Relaxed structures: HMnNiO3

One point defect at a time was put into HMnNiO3: Mn vacancy; Ni vacancy; Li interstitial. The perfect cell has 24 atoms. Its lattice was held, and the atoms relaxed.

HMnNiO3 (Cmc21), spin-polarized, relaxed in r2SCAN:
{"group": "Cmc2_1", "cell": {"a": 2.854, "b": 14.556, "c": 5.26}, "sites": [["H", "4a", 0, 0.3797, 0.2791], ["Mn", "4a", 0, 0.3058, 0.766], ["Ni", "4a", 0, 0.0007, 0.5021], ["O", "4a", 0, 0.1055, 0.2462], ["O", "4a", 0, 0.2731, 0.3672], ["O", "4a", 0, 0.4481, 0.2539]]}

HMnNiO3 (Cmc21), spin-polarized, relaxed in PBEsol:
{"group": "Cmc2_1", "cell": {"a": 2.83, "b": 14.36, "c": 5.225}, "sites": [["H", "4a", 0, 0.123, 0.7816], ["Mn", "4a", 0, 0.1946, 0.262], ["Ni", "4a", 0, 0.4995, 0.0026], ["O", "4a", 0, 0.0516, 0.7547], ["O", "4a", 0, 0.2256, 0.8681], ["O", "4a", 0, 0.3946, 0.7455]]}

HMnNiO3 (Cmc21), spin-polarized, relaxed in r2SCAN+rVV10:
{"group": "Cmc2_1", "cell": {"a": 2.847, "b": 14.512, "c": 5.233}, "sites": [["H", "4a", 0, 0.3791, 0.279], ["Mn", "4a", 0, 0.3057, 0.7667], ["Ni", "4a", 0, 0.0006, 0.5019], ["O", "4a", 0, 0.1057, 0.2464], ["O", "4a", 0, 0.2737, 0.3671], ["O", "4a", 0, 0.4479, 0.2534]]}

A neutral Mn vacancy in HMnNiO3 (Cmc21), 24-atom cell, spin-polarized, relaxed in r2SCAN:
23
Lattice="5.7082 0 0 2.8541 0 -5.2602 1.4271 7.2782 0" pbc="T T T"
O 5.706 1.548 -4.033
O 2.856 1.561 -4.036
Mn 7.096 2.847 -3.99
Mn 4.321 2.852 -3.979
O 8.558 6.523 -4.004
H 8.562 5.544 -3.909
O 5.715 6.516 -3.886
H 5.712 5.524 -3.731
O 5.713 3.903 -3.442
O 2.854 3.872 -3.087
Ni 2.828 0.001 -2.639
Ni 7.164 7.264 -2.628
O 4.144 5.763 -1.378
O 7.278 5.768 -1.364
O 4.282 0.728 -1.313
O 1.425 0.828 -1.322
Mn 2.854 4.528 -1.294
H 4.274 1.707 -1.13
H 1.429 1.807 -1.125
O 1.518 3.332 -0.386
O 4.176 3.297 -0.406
Ni 1.454 7.238 -0.027
Ni 4.254 7.22 -0.041

A neutral Mn vacancy in HMnNiO3 (Cmc21), 24-atom cell, spin-polarized, relaxed in PBEsol:
23
Lattice="5.6602 0 0 2.8301 0 -5.2252 1.4151 7.1801 0" pbc="T T T"
O 2.831 1.52 -4.008
O 5.658 1.513 -3.999
Mn 4.271 2.82 -3.987
Mn 7.05 2.814 -3.999
O 8.489 6.431 -3.954
H 8.49 5.425 -3.84
O 5.666 6.427 -3.838
H 5.665 5.389 -3.712
O 5.664 3.891 -3.483
O 2.829 3.852 -3.161
Ni 4.223 7.168 -2.599
Ni 7.102 7.168 -2.593
O 4.246 0.719 -1.274
O 1.414 0.809 -1.287
Mn 2.83 4.47 -1.303
O 4.127 5.701 -1.328
O 7.201 5.711 -1.316
H 4.224 1.733 -1.089
H 1.432 1.825 -1.083
O 4.124 3.217 -0.465
O 1.518 3.251 -0.447
Ni 1.444 7.146 -0.012
Ni 4.218 7.134 -0.017

A neutral Mn vacancy in HMnNiO3 (Cmc21), 24-atom cell, spin-polarized, relaxed in r2SCAN+rVV10:
23
Lattice="5.6943 0 0 2.8471 0 -5.2328 1.4236 7.2562 0" pbc="T T T"
O 5.692 1.542 -4.01
O 2.849 1.554 -4.014
Mn 7.08 2.838 -3.961
O 8.537 6.497 -3.987
Mn 4.309 2.843 -3.95
H 8.541 5.516 -3.895
O 5.701 6.491 -3.869
H 5.698 5.496 -3.707
O 5.699 3.894 -3.41
O 2.846 3.864 -3.074
Ni 2.822 0 -2.628
Ni 7.146 7.242 -2.618
O 4.14 5.744 -1.371
O 7.255 5.749 -1.359
O 4.272 0.734 -1.31
O 1.421 0.83 -1.319
Mn 2.848 4.513 -1.282
H 4.265 1.716 -1.124
H 1.424 1.812 -1.119
O 1.51 3.324 -0.385
O 4.17 3.289 -0.405
Ni 1.45 7.215 -0.03
Ni 4.245 7.199 -0.043

A neutral Ni vacancy in HMnNiO3 (Cmc21), 24-atom cell, spin-polarized, relaxed in r2SCAN:
23
Lattice="5.7082 0 0 2.8541 0 -5.2602 1.4271 7.2782 0" pbc="T T T"
Ni 5.713 0.013 -5.205
O 2.815 1.517 -4.137
O 5.753 1.618 -4.121
O 5.617 6.545 -4.121
O 8.646 6.514 -4.12
Mn 7.137 2.763 -3.883
H 5.713 5.61 -3.874
H 8.561 5.572 -3.896
Mn 4.287 2.729 -3.771
O 2.846 3.731 -3.047
O 5.728 3.781 -3.012
Ni 2.832 0.001 -2.721
O 4.301 5.723 -1.429
O 7.124 5.718 -1.395
O 1.505 0.752 -1.292
O 4.194 0.764 -1.325
H 4.18 1.72 -1.151
Mn 2.836 4.522 -1.158
Mn 5.749 4.505 -1.224
H 1.498 1.718 -1.14
O 1.422 3.457 -0.489
O 4.301 3.519 -0.291
Ni 7.126 7.263 -0.243

A neutral Ni vacancy in HMnNiO3 (Cmc21), 24-atom cell, spin-polarized, relaxed in PBEsol (doubtful):
23
Lattice="5.6602 0 0 2.8301 0 -5.2252 1.4151 7.1801 0" pbc="T T T"
Ni 5.66 0.02 -5.109
O 2.828 1.487 -4.05
O 5.665 1.587 -4.026
O 5.576 6.469 -4.049
O 8.572 6.464 -4.049
Mn 4.256 2.759 -3.856
Mn 7.067 2.765 -3.875
H 5.645 5.494 -3.836
H 8.503 5.489 -3.844
O 2.833 3.825 -3.143
O 5.659 3.869 -3.143
Ni 2.829 0.016 -2.634
O 4.247 5.668 -1.363
Mn 2.819 4.412 -1.257
Mn 5.671 4.407 -1.263
O 7.075 5.626 -1.309
O 1.507 0.706 -1.196
O 4.155 0.715 -1.198
H 1.478 1.709 -1.079
H 4.18 1.714 -1.072
O 1.411 3.297 -0.595
O 4.249 3.328 -0.553
Ni 7.075 7.149 -0.165

A neutral Ni vacancy in HMnNiO3 (Cmc21), 24-atom cell, spin-polarized, relaxed in r2SCAN+rVV10:
23
Lattice="5.6943 0 0 2.8471 0 -5.2328 1.4236 7.2562 0" pbc="T T T"
Ni 5.699 0.01 -5.185
O 2.809 1.506 -4.12
O 5.739 1.602 -4.094
O 5.605 6.512 -4.107
O 8.623 6.481 -4.105
Mn 7.12 2.747 -3.85
H 8.532 5.54 -3.871
H 5.705 5.579 -3.85
Mn 4.276 2.711 -3.739
O 2.84 3.715 -3.021
O 5.714 3.765 -2.981
Ni 2.826 0.001 -2.717
O 4.292 5.715 -1.422
O 7.105 5.704 -1.415
O 1.501 0.763 -1.298
O 4.185 0.776 -1.331
Mn 5.735 4.497 -1.211
H 1.497 1.729 -1.135
H 4.166 1.731 -1.147
Mn 2.829 4.517 -1.142
O 1.418 3.453 -0.468
O 4.29 3.514 -0.282
Ni 7.108 7.242 -0.256

A neutral Li interstitial in HMnNiO3 (Cmc21), 24-atom cell, spin-polarized, relaxed in r2SCAN:
25
Lattice="5.7082 0 0 2.8541 0 -5.2602 1.4271 7.2782 0" pbc="T T T"
O 2.937 1.489 -4.023
O 5.741 1.496 -3.998
O 5.799 6.486 -3.979
O 8.589 6.512 -3.964
Mn 4.339 2.747 -3.866
Mn 7.193 2.838 -3.919
H 6.004 5.514 -3.877
H 8.384 5.541 -3.869
O 2.974 3.983 -3.306
O 5.703 3.981 -3.301
Li 4.341 5.221 -3.303
Ni 5.756 0.049 -2.627
Ni 2.922 0.162 -2.591
O 4.352 5.77 -1.439
O 7.175 5.763 -1.363
O 1.473 0.802 -1.324
O 4.35 0.815 -1.304
Mn 2.89 4.432 -1.224
Mn 5.78 4.449 -1.205
H 1.452 1.803 -1.15
H 4.37 1.818 -1.141
O 1.457 3.283 -0.65
O 4.359 3.311 -0.684
Ni 2.906 0.016 -0.038
Ni 1.491 7.267 -0.035

A neutral Li interstitial in HMnNiO3 (Cmc21), 24-atom cell, spin-polarized, relaxed in PBEsol:
25
Lattice="5.6602 0 0 2.8301 0 -5.2252 1.4151 7.1801 0" pbc="T T T"
O 2.87 1.486 -4.038
O 5.733 1.491 -3.995
O 5.772 6.413 -3.958
O 8.48 6.395 -3.966
Mn 4.3 2.696 -3.853
Mn 7.13 2.77 -3.859
H 8.254 5.413 -3.852
H 5.993 5.428 -3.843
O 2.902 3.889 -3.256
O 5.698 3.9 -3.266
Li 4.293 5.169 -3.328
Ni 5.721 0.058 -2.607
Ni 2.894 0.198 -2.58
O 4.304 5.674 -1.459
O 7.133 5.677 -1.365
O 1.466 0.803 -1.308
O 4.323 0.806 -1.298
Mn 2.876 4.387 -1.193
Mn 5.729 4.391 -1.195
H 1.451 1.823 -1.117
H 4.333 1.828 -1.109
O 1.469 3.252 -0.612
O 4.306 3.266 -0.631
Ni 2.889 0.018 -0.06
Ni 1.471 7.166 -0.045

A neutral Li interstitial in HMnNiO3 (Cmc21), 24-atom cell, spin-polarized, relaxed in r2SCAN+rVV10:
25
Lattice="5.6943 0 0 2.8471 0 -5.2328 1.4236 7.2562 0" pbc="T T T"
O 2.928 1.487 -4.006
O 5.729 1.493 -3.979
O 5.785 6.465 -3.96
Mn 7.175 2.828 -3.892
H 5.993 5.49 -3.855
O 8.568 6.489 -3.946
Mn 4.328 2.738 -3.841
H 8.359 5.516 -3.848
O 2.963 3.975 -3.288
O 5.693 3.972 -3.282
Li 4.33 5.211 -3.292
Ni 5.742 0.049 -2.614
Ni 2.915 0.162 -2.58
O 7.158 5.744 -1.358
O 4.341 5.751 -1.431
O 1.469 0.803 -1.32
O 4.34 0.816 -1.3
Mn 2.883 4.418 -1.212
Mn 5.766 4.435 -1.194
H 1.448 1.807 -1.142
H 4.359 1.822 -1.134
O 4.348 3.293 -0.68
O 1.454 3.266 -0.644
Ni 2.899 0.016 -0.041
Ni 1.487 7.245 -0.038
